Relaxed structures: Po2Bi2S

Sheets with different numbers of (0001) layers were taken from layered Po2Bi2S, stacked as in the bulk. Indices refer to the conventional cell of the ordered crystal (R-3m). Each sheet stands free in vacuum, and its atoms and in-plane lattice relaxed.

Po2Bi2S (R-3m), relaxed in rev-vdW-DF2 (VASP):
{"group": "R-3m", "cell": {"a": 4.346, "c": 30.152}, "sites": [["Bi", "6c", 0, 0, 0.3894], ["Po", "6c", 0, 0, 0.2152], ["S", "3a", 0, 0, 0]]}

Po2Bi2S (R-3m), relaxed in r2SCAN+D3(BJ) (VASP):
{"group": "R-3m", "cell": {"a": 4.32, "c": 30.487}, "sites": [["Bi", "6c", 0, 0, 0.3888], ["Po", "6c", 0, 0, 0.217], ["S", "3a", 0, 0, 0]]}

Po2Bi2S (R-3m), relaxed in LDA (SIESTA):
{"group": "R-3m", "cell": {"a": 4.309, "c": 29.418}, "sites": [["Bi", "6c", 0, 0, 0.3896], ["Po", "6c", 0, 0, 0.2137], ["S", "3a", 0, 0, 0]]}

A sheet of Po2Bi2S (R-3m), 1 layer, relaxed in HSE06+D3 (VASP):
5
Lattice="4.2855 0 0 -2.1428 3.7114 0 0 0 20.1291" pbc="T T F"
Po 0 2.474 6.508
Bi 2.143 1.237 8.356
S 0 0 10.065
Bi 0 2.474 11.773
Po 2.143 1.237 13.621

A sheet of Po2Bi2S (R-3m), 1 layer, relaxed in rev-vdW-DF2 (VASP):
5
Lattice="4.3125 0 0 -2.1562 3.7347 0 0 0 20.1291" pbc="T T F"
Po 0 2.49 6.477
Bi 2.156 1.245 8.352
S 0 0 10.065
Bi 0 2.49 11.777
Po 2.156 1.245 13.652

A sheet of Po2Bi2S (R-3m), 1 layer, relaxed in r2SCAN+D3(BJ) (VASP):
5
Lattice="4.302 0 0 -2.151 3.7256 0 0 0 20.1291" pbc="T T F"
Po 0 2.484 6.497
Bi 2.151 1.242 8.354
S 0 0 10.065
Bi 0 2.484 11.775
Po 2.151 1.242 13.633

A sheet of Po2Bi2S (R-3m), 1 layer, relaxed in LDA (SIESTA):
5
Lattice="4.2665 0 0 -2.1332 3.6949 0 0 0 20.1291" pbc="T T F"
Po 0 2.463 6.521
Bi 2.133 1.232 8.387
S 0 0 10.065
Bi 0 2.463 11.742
Po 2.133 1.232 13.608

A sheet of Po2Bi2S (R-3m), 2 layers, relaxed in HSE06+D3 (VASP):
10
Lattice="4.2945 0 0 -2.1472 3.7191 0 0 0 30.1832" pbc="T T F"
Po 0 2.479 6.467
Bi 2.147 1.24 8.311
S 0 0 10.013
Bi 0 2.479 11.711
Po 2.147 1.24 13.562
Po 0 0 16.621
Bi 0 2.479 18.472
S 2.147 1.24 20.17
Bi 0 0 21.872
Po 0 2.479 23.716

A sheet of Po2Bi2S (R-3m), 2 layers, relaxed in rev-vdW-DF2 (VASP):
10
Lattice="4.3263 0 0 -2.1631 3.7467 0 0 0 30.1832" pbc="T T F"
Po 0 2.498 6.461
Bi 2.163 1.249 8.328
S 0 0 10.033
Bi 0 2.498 11.735
Po 2.163 1.249 13.619
Po 0 0 16.564
Bi 0 2.498 18.448
S 2.163 1.249 20.15
Bi 0 0 21.855
Po 0 2.498 23.723

A sheet of Po2Bi2S (R-3m), 2 layers, relaxed in r2SCAN+D3(BJ) (VASP):
10
Lattice="4.3099 0 0 -2.155 3.7325 0 0 0 30.1832" pbc="T T F"
Po 0 2.488 6.433
Bi 2.155 1.244 8.284
S 0 0 9.988
Bi 0 2.488 11.687
Po 2.155 1.244 13.548
Po 0 0 16.635
Bi 0 2.488 18.496
S 2.155 1.244 20.195
Bi 0 0 21.899
Po 0 2.488 23.751

A sheet of Po2Bi2S (R-3m), 2 layers, relaxed in LDA (SIESTA):
10
Lattice="4.2856 0 0 -2.1428 3.7114 0 0 0 30.1832" pbc="T T F"
Po 0 2.474 6.63
Bi 2.143 1.237 8.486
S 0 0 10.154
Bi 0 2.474 11.821
Po 2.143 1.237 13.697
Po 0 0 16.486
Bi 0 2.474 18.362
S 2.143 1.237 20.029
Bi 0 0 21.697
Po 0 2.474 23.553
